Relaxed point defects in Al5GaIn5ScS17Te (P1)

Each is one defect in a periodic cell, named by the atoms that it adds and removes. Nearby atoms may have rearranged, and its site needn't be the most stable one. Unless it was free, the lattice is the bulk crystal's, which may come from another functional.

Be in place of one Al atom (Al14BeGa3In15S51Sc3Te3, charge -1), loosely relaxed in r2SCAN:
90
Lattice="10.2859 -5.9326 0.0431 -0.0202 -11.9001 0.0597 -0.0231 0.0906 -17.9299" pbc="T T T"
S 5.751 -9.636 -15.773
S 2.328 -3.701 -15.791
S 9.184 -15.565 -15.745
S 1.939 -11.878 -15.621
S 8.792 -11.875 -15.63
S 5.4 -5.938 -15.637
In 1.025 -5.803 -15.457
In 7.931 -5.771 -15.457
In 4.465 -11.743 -15.417
Te 9.489 -8.051 -15.268
Te 2.626 -8.043 -15.272
Te 6.041 -14.01 -15.249
Ga 0.921 -9.938 -14.886
Ga 7.783 -9.943 -14.876
Ga 4.364 -4.009 -14.904
S 4.408 -11.622 -12.712
S 0.976 -5.684 -12.738
S 7.859 -5.671 -12.739
S 0.897 -10.039 -12.575
S 7.756 -10.026 -12.564
S 4.332 -4.093 -12.595
In 5.687 -13.788 -12.322
In 2.265 -7.84 -12.345
In 9.135 -7.831 -12.344
S 8.197 -13.821 -11.951
S 4.776 -7.871 -11.98
S 1.357 -1.93 -12.018
Al 2.177 -4.016 -11.859
Al 9.029 -15.901 -11.792
Al 5.602 -9.955 -11.822
S 5.442 -13.831 -9.703
S 2.028 -7.877 -9.715
S 8.893 -7.877 -9.715
S 2.341 -4.19 -9.585
S 9.199 -16.082 -9.524
S 5.763 -10.134 -9.549
In 1.113 -1.943 -9.371
In 7.952 -13.83 -9.308
In 4.535 -7.882 -9.336
S 5.837 -5.731 -9.054
S 2.39 -11.69 -9.027
S 9.24 -11.674 -9.009
Al 4.607 -11.954 -8.815
Al 1.164 -5.997 -8.849
Al 8.054 -5.989 -8.848
S 1.02 -2.11 -6.765
S 7.869 -14.026 -6.741
S 4.448 -8.038 -6.729
S 4.819 -11.933 -6.555
S 1.386 -5.956 -6.59
S 8.269 -5.952 -6.588
Sc 9.118 -11.865 -6.374
Sc 2.274 -11.849 -6.427
Sc 5.716 -5.874 -6.448
S 1.083 -9.676 -6.188
S 7.925 -9.678 -6.178
S 4.519 -3.722 -6.194
Al 2.375 -7.88 -5.91
Al 9.229 -7.894 -5.904
Al 5.836 -13.851 -5.83
S 5.785 -6.118 -3.857
S 9.053 -12.184 -3.85
S 2.293 -12.05 -3.838
S 5.987 -13.72 -3.587
S 9.303 -7.763 -3.632
S 2.44 -7.719 -3.641
In 7.988 -9.98 -3.499
In 1.03 -9.869 -3.498
In 4.622 -3.892 -3.49
S 8.875 -15.697 -3.182
S 5.489 -9.88 -3.216
S 2.113 -3.926 -3.24
Al 4.618 -7.823 -3.002
Al 1.196 -1.884 -3.033
Be 8.031 -13.769 -2.92
S 7.868 -13.59 -0.79
S 1.288 -9.914 -0.809
S 8.168 -9.904 -0.809
S 4.743 -3.965 -0.802
S 1.053 -1.736 -0.756
S 4.478 -7.68 -0.724
In 9.055 -15.802 -0.587
In 5.68 -9.938 -0.552
In 2.251 -3.993 -0.569
S 0.947 -6.084 -0.263
S 7.827 -6.043 -0.251
S 4.368 -12.029 -0.227
Al 2.161 -11.79 0.012
Al 9.008 -11.827 -0.016
Al 5.623 -5.853 -0.001

Be in place of one Al atom (Al14BeGa3In15S51Sc3Te3, charge +1), loosely relaxed in r2SCAN:
90
Lattice="10.2859 -5.9326 0.0431 -0.0202 -11.9001 0.0597 -0.0231 0.0906 -17.9299" pbc="T T T"
S 5.737 -9.614 -15.783
S 2.266 -3.7 -15.804
S 8.781 -11.875 -15.676
S 5.364 -5.897 -15.663
S 1.892 -11.868 -15.624
S 9.114 -15.544 -15.517
In 4.422 -11.713 -15.404
In 1.009 -5.816 -15.419
Te 5.985 -13.99 -15.296
Te 2.602 -8.057 -15.289
Te 9.455 -8.03 -15.321
In 7.851 -5.802 -15.308
Ga 7.777 -9.938 -14.899
Ga 4.308 -3.977 -14.911
Ga 0.933 -9.948 -14.803
S 4.39 -11.614 -12.733
S 0.958 -5.708 -12.729
S 7.842 -5.727 -12.664
S 7.757 -10.063 -12.602
S 4.325 -4.105 -12.621
S 0.929 -10.067 -12.518
In 5.669 -13.792 -12.357
In 9.145 -7.886 -12.342
In 2.278 -7.844 -12.327
S 1.359 -1.94 -12.059
S 8.188 -13.868 -11.975
S 4.79 -7.863 -12.015
Al 5.602 -9.95 -11.853
Al 2.172 -4.026 -11.882
Al 9.045 -15.939 -11.774
S 5.399 -13.846 -9.753
S 8.905 -7.951 -9.715
S 2.06 -7.899 -9.709
S 5.781 -10.134 -9.583
S 2.342 -4.199 -9.608
S 9.213 -16.125 -9.513
In 7.899 -13.9 -9.369
In 4.57 -7.873 -9.367
In 1.125 -1.952 -9.406
S 5.844 -5.709 -9.082
S 2.386 -11.697 -9.046
Al 4.61 -11.949 -8.872
S 9.242 -11.763 -8.948
Al 1.196 -6.012 -8.874
Al 8.055 -6.046 -8.895
S 7.777 -14.194 -6.814
S 1.097 -2.152 -6.763
S 4.555 -8.076 -6.734
S 4.865 -11.914 -6.608
S 8.24 -6.134 -6.629
S 1.454 -6.002 -6.61
Sc 2.333 -11.881 -6.469
Sc 5.708 -5.865 -6.488
Sc 9.231 -12.187 -6.425
S 1.176 -9.702 -6.216
S 4.44 -3.73 -6.185
Al 2.476 -7.913 -5.952
Al 5.775 -13.868 -5.878
Al 9.357 -7.936 -5.853
S 8.297 -9.959 -5.692
S 9.287 -13.033 -3.903
S 5.793 -6.043 -3.865
S 9.041 -15.108 -3.792
S 2.421 -12.038 -3.819
S 2.471 -7.68 -3.673
S 5.835 -13.658 -3.606
S 9.355 -7.376 -3.621
In 1.202 -9.877 -3.515
In 4.499 -3.885 -3.53
In 7.927 -9.417 -3.281
S 5.495 -9.771 -3.186
S 1.986 -3.897 -3.231
Al 4.615 -7.715 -2.98
Al 1.232 -1.801 -2.99
Be 7.707 -13.793 -2.789
S 1.141 -9.903 -0.861
S 8.168 -9.935 -0.842
S 4.692 -3.897 -0.849
S 7.83 -13.655 -0.735
S 4.485 -7.582 -0.711
S 1.016 -1.704 -0.735
In 2.209 -3.976 -0.551
In 5.613 -9.86 -0.494
S 4.299 -11.945 -0.258
S 0.956 -6.117 -0.305
S 7.829 -5.929 -0.313
In 9.049 -15.718 -0.118
Al 9.047 -11.86 -0.037
Al 2.099 -11.753 0.025
Al 5.625 -5.742 -0.007
